Relaxed structures: I4/mcm Ta2Ni(211) on I4/m Nb5Te4(100)

3 cells of Ta2Ni(211) on 3 of Nb5Te4(100), with [1-31] along [010]; the film is strained by +3.5% and −4.0% in the plane and +0.1% along its normal. The learned potential PET-MAD placed the film on the substrate, for up to three pairs of terminations. DFT then relaxed up to 6 Å on each side of the interface, with the rest of the substrate held and the rest of the film rigid, and the same atoms of each slab alone.

The interface (45 Nb, 30 Ni, 60 Ta and 36 Te atoms), relaxed in r2SCAN+rVV10:
171
Lattice="0 10.3364 0 -11.0539 0 0 0 0 43.2" pbc="T T F"
Te -11.053 9.508 7.265
Te -7.368 9.508 7.265
Te -3.683 9.508 7.265
Nb -9.215 0.827 8.824
Nb -5.53 0.827 8.824
Nb -1.845 0.827 8.824
Nb -9.212 8.684 9.371
Nb -5.528 8.684 9.371
Nb -1.843 8.684 9.371
Te -7.369 2.81 9.881
Te -3.685 2.81 9.881
Te 0 2.81 9.881
Nb -7.37 0.001 10.8
Nb -3.685 0.001 10.8
Nb -0.001 0.001 10.8
Te -7.371 7.383 11.162
Te -3.686 7.383 11.162
Te -0.002 7.383 11.162
Nb -9.211 1.941 11.895
Nb -5.526 1.941 11.895
Nb -1.842 1.941 11.895
Nb -9.211 9.048 12.599
Nb -5.526 9.048 12.599
Nb -1.842 9.048 12.599
Te -9.211 4.548 12.861
Te -5.527 4.548 12.861
Te -1.842 4.548 12.861
Te -7.369 0.628 13.613
Te -3.685 0.628 13.613
Te 0 0.628 13.613
Nb -7.369 6.403 13.886
Nb -3.685 6.403 13.886
Nb 0 6.403 13.886
Nb -7.369 3.223 14.596
Nb -3.685 3.223 14.596
Nb 0 3.223 14.596
Te -9.212 8.117 15.204
Te -5.527 8.117 15.204
Te -1.842 8.117 15.204
Nb -9.212 5.168 15.832
Nb -5.527 5.168 15.832
Nb -1.842 5.168 15.832
Te -9.212 2.219 16.459
Te -5.527 2.219 16.459
Te -1.842 2.219 16.459
Nb -7.369 7.113 17.067
Nb -3.685 7.113 17.067
Nb 0 7.113 17.067
Nb -7.369 3.933 17.777
Nb -3.685 3.933 17.777
Nb 0 3.933 17.777
Te -3.686 9.744 18.029
Te -0.001 9.778 18
Te -7.361 9.721 18.099
Te -1.822 5.796 18.732
Te -9.209 5.823 18.785
Te -5.547 5.809 18.765
Nb -1.896 1.321 19.044
Nb -9.207 1.262 19.102
Nb -5.513 1.316 19.088
Nb -1.795 8.412 19.74
Nb -9.293 8.447 19.796
Nb -5.439 8.429 19.803
Te -0.033 3.026 20.404
Te -3.731 3.07 20.538
Te -7.353 2.979 20.579
Nb -0.167 0.034 20.928
Nb -3.596 0.126 20.938
Nb -7.242 10.333 20.979
Te -3.584 6.932 21.349
Te -11.018 7.098 21.69
Te -7.4 7.362 21.755
Nb -9.345 1.732 22.186
Nb -1.834 1.916 22.271
Nb -5.468 1.898 22.477
Nb -5.07 8.966 22.591
Nb -1.891 8.915 22.662
Nb -9.468 9.26 22.7
Te -11.034 3.268 23.889
Te -7.175 10.212 23.874
Ta -3.872 6.505 23.981
Te -3.403 0.646 24.296
Ta -0.33 0.357 24.566
Ta -6.975 4.072 24.574
Ta -10.782 7.537 24.58
Ta -7.781 7.222 24.676
Ta -4.022 3.8 24.755
Ta -1.624 5.339 24.939
Ta -8.86 1.78 24.966
Ta -5.299 8.466 25.245
Ni -1.873 2.492 25.321
Ta -5.898 1.762 25.41
Ta -9.535 5.112 25.359
Ni -5.613 5.919 25.447
Ta -2.313 8.498 25.373
Ni -9.243 9.434 25.399
Ni -0.157 8.942 26.639
Ni -3.777 2.014 26.678
Ni -7.529 5.468 26.715
Ta -10.925 3.047 26.845
Ta -3.527 6.442 26.907
Ta -7.222 9.956 26.899
Ta -7.965 2.932 27.248
Ta -0.578 6.333 27.222
Ta -1.667 0.65 27.27
Ta -5.388 4.103 27.295
Ta -9.094 7.548 27.27
Ta -4.247 9.788 27.346
Ta -9.833 0.524 27.617
Ta -2.445 3.936 27.612
Ta -6.152 7.374 27.695
Ni -5.791 1.554 27.919
Ni -9.504 4.972 27.897
Ni -2.11 8.419 27.89
Ni -7.761 0.982 29.06
Ni -0.393 4.417 29.065
Ni -4.062 7.86 29.09
Ta -3.74 1.974 29.307
Ta -7.436 5.417 29.323
Ta -0.056 8.884 29.285
Ta -0.776 1.837 29.587
Ta -4.446 5.279 29.617
Ta -8.155 8.737 29.598
Ta -9.328 3.036 29.73
Ta -1.931 6.478 29.72
Ta -5.646 9.929 29.744
Ta -6.351 2.926 30.068
Ta -10.036 6.372 30.068
Ta -2.667 9.817 30.068
Ni -9.709 0.466 30.287
Ni -2.34 3.911 30.287
Ni -6.024 7.357 30.287
Ni -4.301 3.368 31.466
Ni -7.986 6.814 31.466
Ni -0.617 10.259 31.466
Ta -7.66 0.898 31.706
Ta -0.291 4.343 31.706
Ta -3.975 7.788 31.706
Ta -4.692 0.769 32.023
Ta -8.377 4.215 32.023
Ta -1.007 7.66 32.023
Ta -2.171 2.009 32.101
Ta -5.855 5.454 32.101
Ta -9.54 8.9 32.101
Ta -10.253 1.863 32.45
Ta -2.884 5.308 32.45
Ta -6.568 8.754 32.45
Ni -6.274 2.837 32.656
Ni -9.959 6.282 32.656
Ni -2.59 9.728 32.656
Ni -8.185 2.263 33.967
Ta -4.208 3.294 34.019
Ni -0.816 5.708 33.967
Ta -7.892 6.739 34.019
Ni -4.5 9.154 33.967
Ta -0.523 10.184 34.019
Ta -6.086 0.883 34.369
Ta -1.308 3.151 34.396
Ta -9.771 4.328 34.369
Ta -4.992 6.597 34.396
Ta -2.402 7.774 34.369
Ta -8.677 10.042 34.396
Ta -3.149 0.827 34.622
Ta -6.833 4.272 34.622
Ta -10.518 7.718 34.622
Ni -10.221 1.817 35.05
Ni -2.852 5.262 35.05
Ni -6.536 8.708 35.05
Ni -1.209 1.212 36.021
Ni -4.894 4.657 36.021
Ni -8.578 8.103 36.021

The strained slab of I4/mcm Ta2Ni(211) alone (30 Ni and 60 Ta atoms), relaxed in r2SCAN+rVV10:
90
Lattice="0 10.3364 0 -11.0539 0 0 0 0 25.6" pbc="T T F"
Ta -3.312 0.603 7.082
Ta -6.996 4.048 7.083
Ta -10.681 7.493 7.082
Ta -0.376 0.576 7.373
Ta -8.792 1.651 7.429
Ta -4.06 4.021 7.372
Ta -1.423 5.098 7.429
Ta -7.744 7.468 7.373
Ta -5.108 8.545 7.429
Ta -5.897 1.63 7.724
Ta -9.582 5.077 7.724
Ta -2.213 8.521 7.724
Ni -1.866 2.635 7.765
Ni -5.551 6.081 7.764
Ni -9.236 9.525 7.765
Ni -3.803 2.086 9.064
Ni -7.487 5.532 9.064
Ni -0.118 8.976 9.064
Ta -10.89 3.072 9.194
Ta -3.521 6.518 9.194
Ta -7.205 9.963 9.194
Ta -7.926 2.927 9.63
Ta -0.556 6.373 9.63
Ta -4.241 9.819 9.63
Ta -1.697 0.709 9.748
Ta -5.382 4.155 9.747
Ta -9.067 7.6 9.748
Ta -9.783 0.574 10.067
Ta -2.414 4.019 10.067
Ta -6.099 7.465 10.067
Ni -5.772 1.563 10.281
Ni -9.457 5.009 10.281
Ni -2.088 8.454 10.281
Ni -7.71 1.013 11.47
Ni -0.341 4.458 11.47
Ni -4.026 7.904 11.47
Ta -3.723 2.023 11.697
Ta -7.408 5.468 11.697
Ta -0.038 8.914 11.697
Ta -0.735 1.911 12.024
Ta -4.42 5.356 12.024
Ta -8.104 8.802 12.024
Ta -9.284 3.076 12.129
Ta -1.914 6.521 12.129
Ta -5.599 9.967 12.129
Ta -6.321 2.964 12.474
Ta -10.006 6.409 12.474
Ta -2.636 9.855 12.474
Ni -9.679 0.503 12.693
Ni -2.31 3.949 12.693
Ni -5.994 7.394 12.693
Ni -4.271 3.406 13.872
Ni -7.956 6.851 13.872
Ni -0.587 10.297 13.872
Ta -7.63 0.935 14.112
Ta -0.261 4.38 14.112
Ta -3.945 7.826 14.112
Ta -4.662 0.807 14.429
Ta -8.346 4.252 14.429
Ta -0.977 7.698 14.429
Ta -2.14 2.046 14.507
Ta -5.825 5.492 14.507
Ta -9.51 8.937 14.507
Ta -10.223 1.9 14.856
Ta -2.854 5.346 14.856
Ta -6.538 8.791 14.856
Ni -6.244 2.874 15.062
Ni -9.929 6.32 15.062
Ni -2.559 9.765 15.062
Ni -8.154 2.3 16.373
Ta -4.178 3.331 16.425
Ni -0.785 5.746 16.373
Ta -7.862 6.777 16.425
Ni -4.47 9.191 16.373
Ta -0.493 10.222 16.425
Ta -6.056 0.92 16.775
Ta -1.277 3.189 16.802
Ta -9.741 4.366 16.775
Ta -4.962 6.634 16.802
Ta -2.371 7.811 16.775
Ta -8.646 10.08 16.802
Ta -3.118 0.864 17.028
Ta -6.803 4.31 17.028
Ta -10.488 7.755 17.028
Ni -10.191 1.854 17.456
Ni -2.821 5.3 17.456
Ni -6.506 8.745 17.456
Ni -1.179 1.249 18.427
Ni -4.863 4.695 18.427
Ni -8.548 8.14 18.427

The interface (45 Nb, 30 Ni, 60 Ta and 36 Te atoms), relaxed in r2SCAN+rVV10:
171
Lattice="0 10.3364 0 -11.0539 0 0 0 0 43.2" pbc="T T F"
Te -11.053 9.508 7.586
Te -7.368 9.508 7.586
Te -3.683 9.508 7.586
Nb -9.215 0.827 9.145
Nb -5.53 0.827 9.145
Nb -1.845 0.827 9.145
Nb -9.212 8.684 9.692
Nb -5.528 8.684 9.692
Nb -1.843 8.684 9.692
Te -7.369 2.81 10.202
Te -3.685 2.81 10.202
Te 0 2.81 10.202
Nb -7.37 0.001 11.121
Nb -3.685 0.001 11.121
Nb -0.001 0.001 11.121
Te -7.371 7.383 11.483
Te -3.686 7.383 11.483
Te -0.002 7.383 11.483
Nb -9.211 1.941 12.216
Nb -5.526 1.941 12.216
Nb -1.842 1.941 12.216
Nb -9.211 9.048 12.92
Nb -5.526 9.048 12.92
Nb -1.842 9.048 12.92
Te -9.211 4.548 13.182
Te -5.527 4.548 13.182
Te -1.842 4.548 13.182
Te -7.369 0.628 13.934
Te -3.685 0.628 13.934
Te 0 0.628 13.934
Nb -7.369 6.403 14.207
Nb -3.685 6.403 14.207
Nb 0 6.403 14.207
Nb -7.369 3.223 14.918
Nb -3.685 3.223 14.918
Nb 0 3.223 14.918
Te -9.212 8.117 15.525
Te -5.527 8.117 15.525
Te -1.842 8.117 15.525
Nb -9.212 5.168 16.153
Nb -5.527 5.168 16.153
Nb -1.842 5.168 16.153
Te -9.212 2.219 16.78
Te -5.527 2.219 16.78
Te -1.842 2.219 16.78
Nb -7.369 7.113 17.388
Nb -3.685 7.113 17.388
Nb 0 7.113 17.388
Nb -7.369 3.933 18.098
Nb -3.685 3.933 18.098
Nb 0 3.933 18.098
Te -11.044 9.714 18.32
Te -7.36 9.718 18.308
Te -3.725 9.755 18.333
Te -9.206 5.791 19.116
Te -5.529 5.788 19.112
Te -1.846 5.786 19.114
Nb -1.827 1.24 19.371
Nb -9.15 1.273 19.388
Nb -5.654 1.267 19.423
Nb -9.13 8.399 20.023
Nb -1.932 8.411 20.011
Nb -5.553 8.398 20.064
Te -10.99 2.947 20.746
Te -3.683 2.859 20.652
Te -7.395 3 20.877
Nb -0.052 0.03 21.153
Nb -7.447 10.325 21.301
Nb -3.823 10.318 21.275
Te -11.049 7.578 21.883
Te -3.648 7.315 21.976
Te -7.342 7.427 21.989
Nb -1.804 1.706 22.57
Nb -9.257 2.111 22.995
Nb -6.132 1.816 23.151
Nb -5.312 9.141 23.288
Nb -2.197 9.331 23.466
Nb -10.638 10.172 23.739
Te -3.979 3.52 23.797
Ni -3.893 0.929 24.018
Te -0.584 3.842 24.035
Ni -7.439 4.245 24.085
Te -7.913 10.127 24.114
Ni -0.126 7.68 24.283
Ni -9.496 3.78 25.218
Ni -2.222 7.264 25.318
Ni -5.846 0.381 25.365
Ta -1.762 1.317 25.524
Ta -5.596 4.816 25.728
Ta -9.257 8.234 25.807
Ta -7.375 2.501 25.858
Ta -6.309 8.082 25.912
Ta -3.753 9.401 25.939
Ta -9.962 1.278 25.976
Ta -2.632 4.75 26
Ta -0.047 5.909 26.038
Ta -8.189 5.698 26.327
Ta -0.808 9.128 26.332
Ta -4.456 2.23 26.373
Ni -0.445 3.313 26.515
Ni -4.191 6.799 26.465
Ni -7.815 10.252 26.616
Ni -2.402 2.776 27.719
Ni -6.107 6.212 27.761
Ni -9.795 9.681 27.79
Ta -5.778 0.307 28.015
Ta -9.477 3.779 27.951
Ta -2.128 7.193 27.956
Ta -2.827 0.191 28.272
Ta -6.523 3.611 28.291
Ta -10.187 7.072 28.348
Ta -0.31 1.401 28.392
Ta -3.982 4.832 28.396
Ta -7.639 8.276 28.388
Ta -8.395 1.278 28.747
Ta -1.014 4.707 28.735
Ta -4.698 8.136 28.738
Ni -4.367 2.253 28.948
Ni -8.056 5.691 28.95
Ni -0.703 9.139 28.952
Ni -6.322 1.712 30.162
Ni -10.006 5.157 30.162
Ni -2.637 8.603 30.162
Ta -2.316 2.701 30.385
Ta -6 6.146 30.385
Ta -9.685 9.592 30.385
Ta -10.399 2.574 30.714
Ta -3.029 6.019 30.714
Ta -6.714 9.464 30.714
Ta -4.205 0.334 30.811
Ta -7.889 3.779 30.811
Ta -0.52 7.225 30.811
Ta -1.252 0.208 31.103
Ta -4.936 3.654 31.103
Ta -8.621 7.099 31.103
Ni -8.289 1.209 31.356
Ni -0.92 4.655 31.356
Ni -4.604 8.1 31.356
Ni -10.248 0.659 32.531
Ni -2.879 4.105 32.531
Ni -6.563 7.55 32.531
Ta -6.225 1.621 32.756
Ta -9.909 5.066 32.756
Ta -2.54 8.512 32.756
Ta -3.271 1.514 33.092
Ta -6.956 4.959 33.092
Ta -10.641 8.405 33.092
Ta -0.75 2.737 33.161
Ta -4.435 6.183 33.161
Ta -8.119 9.628 33.161
Ta -8.831 2.587 33.6
Ta -1.462 6.032 33.6
Ta -5.146 9.478 33.6
Ni -1.168 0.129 33.701
Ni -4.853 3.574 33.701
Ni -8.537 7.02 33.701
Ni -6.766 2.997 35.012
Ni -10.45 6.442 35.012
Ni -3.081 9.888 35.012
Ta -10.168 0.61 35.057
Ta -2.799 4.056 35.057
Ta -6.484 7.501 35.057
Ta -7.258 0.492 35.355
Ta -4.633 1.59 35.406
Ta -10.942 3.937 35.355
Ta -8.318 5.035 35.406
Ta -3.573 7.383 35.355
Ta -0.949 8.481 35.406
Ta -1.701 1.599 35.682
Ta -5.386 5.044 35.682
Ta -9.07 8.49 35.682

The strained slab of I4/mcm Ta2Ni(211) alone (30 Ni and 60 Ta atoms), relaxed in r2SCAN+rVV10:
90
Lattice="0 10.3364 0 -11.0539 0 0 0 0 25.6" pbc="T T F"
Ni -3.843 0.933 7.081
Ni -7.528 4.381 7.082
Ni -0.158 7.826 7.082
Ni -5.853 0.296 8.104
Ni -9.537 3.741 8.104
Ni -2.168 7.187 8.104
Ta -1.863 1.289 8.522
Ta -5.547 4.734 8.522
Ta -9.232 8.18 8.522
Ta -9.973 1.237 8.747
Ta -7.414 2.433 8.729
Ta -2.604 4.682 8.747
Ta -0.045 5.879 8.729
Ta -6.289 8.128 8.747
Ta -3.73 9.324 8.73
Ta -4.481 2.258 9.099
Ta -8.166 5.704 9.1
Ta -0.797 9.149 9.099
Ni -0.497 3.305 9.156
Ni -4.182 6.75 9.156
Ni -7.866 10.196 9.156
Ni -2.418 2.737 10.502
Ni -6.103 6.182 10.502
Ni -9.787 9.628 10.502
Ta -5.832 0.279 10.702
Ta -9.517 3.724 10.702
Ta -2.148 7.17 10.702
Ta -2.859 0.136 11.061
Ta -0.306 1.344 11.138
Ta -6.543 3.581 11.061
Ta -3.991 4.79 11.138
Ta -10.228 7.027 11.06
Ta -7.676 8.235 11.138
Ta -8.409 1.222 11.476
Ta -1.039 4.668 11.477
Ta -4.724 8.113 11.477
Ni -4.39 2.199 11.699
Ni -8.074 5.645 11.699
Ni -0.705 9.09 11.699
Ni -6.339 1.664 12.906
Ni -10.024 5.11 12.906
Ni -2.655 8.555 12.906
Ta -2.333 2.653 13.128
Ta -6.018 6.098 13.128
Ta -9.703 9.544 13.128
Ta -10.416 2.526 13.458
Ta -3.047 5.971 13.458
Ta -6.731 9.416 13.458
Ta -4.222 0.286 13.554
Ta -7.907 3.731 13.554
Ta -0.538 7.177 13.554
Ta -1.269 0.16 13.847
Ta -4.954 3.606 13.847
Ta -8.638 7.051 13.847
Ni -8.307 1.161 14.1
Ni -0.938 4.607 14.1
Ni -4.622 8.052 14.1
Ni -10.266 0.611 15.275
Ni -2.896 4.057 15.275
Ni -6.581 7.502 15.275
Ta -6.242 1.573 15.5
Ta -9.927 5.019 15.5
Ta -2.558 8.464 15.5
Ta -3.289 1.466 15.836
Ta -6.974 4.911 15.836
Ta -10.658 8.357 15.836
Ta -0.768 2.689 15.905
Ta -4.452 6.135 15.905
Ta -8.137 9.58 15.905
Ta -8.849 2.539 16.344
Ta -1.479 5.984 16.344
Ta -5.164 9.43 16.344
Ni -1.186 0.081 16.445
Ni -4.87 3.526 16.445
Ni -8.555 6.972 16.445
Ta -10.186 0.562 17.801
Ni -6.783 2.949 17.756
Ta -2.816 4.008 17.801
Ni -10.468 6.394 17.756
Ta -6.501 7.453 17.801
Ni -3.099 9.84 17.756
Ta -7.275 0.444 18.099
Ta -4.651 1.542 18.149
Ta -10.96 3.889 18.099
Ta -8.336 4.987 18.149
Ta -3.591 7.335 18.099
Ta -0.966 8.433 18.149
Ta -1.719 1.551 18.426
Ta -5.404 4.997 18.426
Ta -9.088 8.442 18.426

The interface (45 Nb, 30 Ni, 60 Ta and 36 Te atoms), relaxed in r2SCAN+rVV10:
171
Lattice="0 10.3364 0 -11.0539 0 0 0 0 43.2" pbc="T T F"
Te -11.053 9.508 7.389
Te -7.368 9.508 7.389
Te -3.683 9.508 7.389
Nb -9.215 0.827 8.948
Nb -5.53 0.827 8.948
Nb -1.845 0.827 8.948
Nb -9.212 8.684 9.496
Nb -5.528 8.684 9.496
Nb -1.843 8.684 9.496
Te -7.369 2.81 10.005
Te -3.685 2.81 10.005
Te 0 2.81 10.005
Nb -7.37 0.001 10.924
Nb -3.685 0.001 10.924
Nb -0.001 0.001 10.924
Te -7.371 7.383 11.286
Te -3.686 7.383 11.286
Te -0.002 7.383 11.286
Nb -9.211 1.941 12.019
Nb -5.526 1.941 12.019
Nb -1.842 1.941 12.019
Nb -9.211 9.048 12.723
Nb -5.526 9.048 12.723
Nb -1.842 9.048 12.723
Te -9.211 4.548 12.986
Te -5.527 4.548 12.986
Te -1.842 4.548 12.986
Te -7.369 0.628 13.737
Te -3.685 0.628 13.737
Te 0 0.628 13.737
Nb -7.369 6.403 14.011
Nb -3.685 6.403 14.011
Nb 0 6.403 14.011
Nb -7.369 3.223 14.721
Nb -3.685 3.223 14.721
Nb 0 3.223 14.721
Te -9.212 8.117 15.328
Te -5.527 8.117 15.328
Te -1.842 8.117 15.328
Nb -9.212 5.168 15.956
Nb -5.527 5.168 15.956
Nb -1.842 5.168 15.956
Te -9.212 2.219 16.584
Te -5.527 2.219 16.584
Te -1.842 2.219 16.584
Nb -7.369 7.113 17.191
Nb -3.685 7.113 17.191
Nb 0 7.113 17.191
Nb -7.369 3.933 17.901
Nb -3.685 3.933 17.901
Nb 0 3.933 17.901
Te -0.047 9.712 18.219
Te -7.348 9.78 18.155
Te -3.658 9.652 18.274
Te -9.2 5.805 18.896
Te -5.532 5.808 18.91
Te -1.85 5.798 18.898
Nb -9.285 1.298 19.235
Nb -5.368 1.263 19.308
Nb -1.95 1.282 19.348
Nb -9.174 8.399 19.867
Nb -5.598 8.378 19.878
Nb -1.784 8.288 19.968
Te -7.296 3.034 20.549
Te -0.101 3.223 20.572
Te -3.722 3.314 20.642
Nb -0.066 10.097 21.117
Nb -7.314 10.224 21.055
Nb -3.685 9.95 21.205
Nb -9.318 1.688 21.839
Te -10.905 7.181 21.869
Te -7.324 7.278 21.892
Nb -1.983 1.658 21.961
Nb -5.354 1.649 22.13
Te -3.637 7.219 22.614
Nb -9.105 9.217 23.081
Nb -5.764 9.165 23.26
Nb -1.378 8.824 23.484
Te -0.021 1.12 23.849
Te -3.572 0.396 23.922
Te -7.61 1.197 23.887
Ni -5.619 1.008 25.146
Ni -2.034 4.397 25.14
Ni -9.511 7.686 25.108
Ta -5.474 6.847 25.365
Ta -9.101 3.394 25.512
Ta -2.562 7.026 25.6
Ta -7.304 9.059 25.701
Ta -6.198 3.526 25.812
Ta -11.033 5.661 25.807
Ta -1.674 10.285 25.838
Ta -3.564 2.406 25.942
Ta -9.869 10.121 25.919
Ta -8.059 5.912 26.149
Ni -4.054 4.901 26.206
Ta -4.372 9.238 26.229
Ta -0.568 2.594 26.256
Ni -0.385 8.157 26.313
Ni -7.72 1.349 26.373
Ni -5.977 5.392 27.529
Ni -9.637 1.903 27.583
Ni -2.292 8.764 27.647
Ta -5.653 0.923 27.757
Ta -2.04 4.426 27.767
Ta -9.349 7.787 27.815
Ta -10.078 4.529 28.129
Ta -6.391 7.956 28.093
Ta -2.708 1.105 28.194
Ta -7.54 3.301 28.223
Ta -3.865 6.744 28.178
Ta -0.148 10.178 28.309
Ta -4.599 3.452 28.556
Ta -0.898 6.867 28.565
Ta -8.244 10.3 28.572
Ni -0.557 2.461 28.797
Ni -7.932 5.881 28.772
Ni -4.258 9.328 28.793
Ni -2.507 3.001 29.99
Ni -9.876 6.418 29.991
Ni -6.194 9.869 29.984
Ta -9.561 1.974 30.196
Ta -5.891 5.436 30.195
Ta -2.204 8.871 30.219
Ta -4.079 0.915 30.646
Ta -6.589 2.121 30.55
Ta -0.395 4.361 30.646
Ta -2.904 5.567 30.55
Ta -7.764 7.806 30.646
Ta -10.273 9.012 30.55
Ta -1.105 1.033 30.975
Ta -8.475 4.479 30.975
Ta -4.79 7.924 30.975
Ni -8.16 0.045 31.181
Ni -4.475 3.49 31.181
Ni -0.791 6.936 31.181
Ni -10.113 0.59 32.371
Ni -6.428 4.036 32.371
Ni -2.744 7.481 32.371
Ta -2.415 3.067 32.612
Ta -9.784 6.513 32.612
Ta -6.099 9.959 32.612
Ta -10.506 3.188 32.946
Ta -6.821 6.634 32.946
Ta -3.136 10.079 32.946
Ta -7.986 1.958 32.997
Ta -4.301 5.404 32.997
Ta -0.617 8.849 32.997
Ta -4.999 2.101 33.371
Ta -1.314 5.546 33.371
Ta -8.684 8.992 33.371
Ni -1.047 1.118 33.557
Ni -8.417 4.564 33.557
Ni -4.732 8.009 33.557
Ta -10.034 0.657 34.888
Ni -2.938 1.69 34.898
Ta -6.349 4.102 34.888
Ni -10.307 5.136 34.898
Ta -2.665 7.548 34.888
Ni -6.623 8.581 34.898
Ta -7.085 0.806 35.225
Ta -3.401 4.252 35.225
Ta -10.77 7.697 35.225
Ta -0.809 3.059 35.281
Ta -8.178 6.505 35.281
Ta -4.493 9.95 35.281
Ta -8.921 3.104 35.551
Ta -5.237 6.549 35.551
Ta -1.552 9.995 35.551
Ni -5.062 2.183 35.925
Ni -1.378 5.629 35.925
Ni -8.747 9.074 35.925

The strained slab of I4/mcm Ta2Ni(211) alone (30 Ni and 60 Ta atoms), relaxed in r2SCAN+rVV10:
90
Lattice="0 10.3364 0 -11.0539 0 0 0 0 24" pbc="T T F"
Ni -5.669 0.855 6.634
Ni -1.984 4.301 6.634
Ni -9.354 7.746 6.634
Ta -9.181 3.361 7.006
Ta -5.496 6.807 7.006
Ta -1.812 10.252 7.006
Ta -3.615 2.201 7.249
Ta -6.199 3.389 7.228
Ta -10.984 5.647 7.249
Ta -2.514 6.834 7.228
Ta -7.299 9.092 7.249
Ta -9.883 10.28 7.228
Ni -7.755 1.334 7.609
Ta -0.678 2.343 7.628
Ni -4.07 4.78 7.609
Ta -8.047 5.789 7.628
Ni -0.386 8.225 7.609
Ta -4.362 9.234 7.628
Ni -9.657 1.88 8.99
Ni -5.972 5.325 8.99
Ni -2.288 8.771 8.99
Ta -5.71 0.902 9.166
Ta -2.026 4.347 9.166
Ta -9.395 7.793 9.166
Ta -2.734 1.038 9.558
Ta -7.553 3.267 9.633
Ta -10.103 4.484 9.558
Ta -3.868 6.712 9.633
Ta -6.418 7.929 9.558
Ta -0.184 10.158 9.633
Ta -4.591 3.397 9.956
Ta -0.906 6.843 9.956
Ta -8.276 10.288 9.956
Ni -0.581 2.414 10.195
Ni -7.95 5.86 10.195
Ni -4.266 9.305 10.195
Ni -2.524 2.956 11.388
Ni -9.893 6.401 11.388
Ni -6.209 9.847 11.388
Ta -9.592 1.947 11.61
Ta -5.908 5.393 11.61
Ta -2.223 8.838 11.61
Ta -4.1 0.884 12.047
Ta -6.609 2.09 11.951
Ta -0.415 4.33 12.047
Ta -2.924 5.535 11.951
Ta -7.784 7.775 12.047
Ta -10.293 8.981 11.951
Ta -1.125 1.002 12.376
Ta -8.495 4.447 12.376
Ta -4.81 7.893 12.376
Ni -8.18 0.014 12.582
Ni -4.495 3.459 12.582
Ni -0.811 6.905 12.582
Ni -10.134 0.559 13.772
Ni -6.449 4.004 13.772
Ni -2.764 7.45 13.772
Ta -2.435 3.036 14.013
Ta -9.804 6.482 14.013
Ta -6.12 9.927 14.013
Ta -10.526 3.157 14.347
Ta -6.841 6.603 14.347
Ta -3.157 10.048 14.347
Ta -8.006 1.927 14.397
Ta -4.322 5.372 14.397
Ta -0.637 8.818 14.397
Ta -5.019 2.07 14.771
Ta -1.335 5.515 14.771
Ta -8.704 8.96 14.771
Ni -1.068 1.087 14.957
Ni -8.437 4.532 14.957
Ni -4.752 7.978 14.957
Ta -10.054 0.626 16.288
Ni -2.958 1.659 16.298
Ta -6.37 4.071 16.288
Ni -10.328 5.104 16.298
Ta -2.685 7.517 16.288
Ni -6.643 8.55 16.298
Ta -7.106 0.775 16.625
Ta -3.421 4.221 16.625
Ta -10.79 7.666 16.625
Ta -0.829 3.028 16.682
Ta -8.198 6.473 16.682
Ta -4.514 9.919 16.682
Ta -8.942 3.072 16.951
Ta -5.257 6.518 16.951
Ta -1.572 9.963 16.951
Ni -5.083 2.152 17.326
Ni -1.398 5.598 17.326
Ni -8.767 9.043 17.326
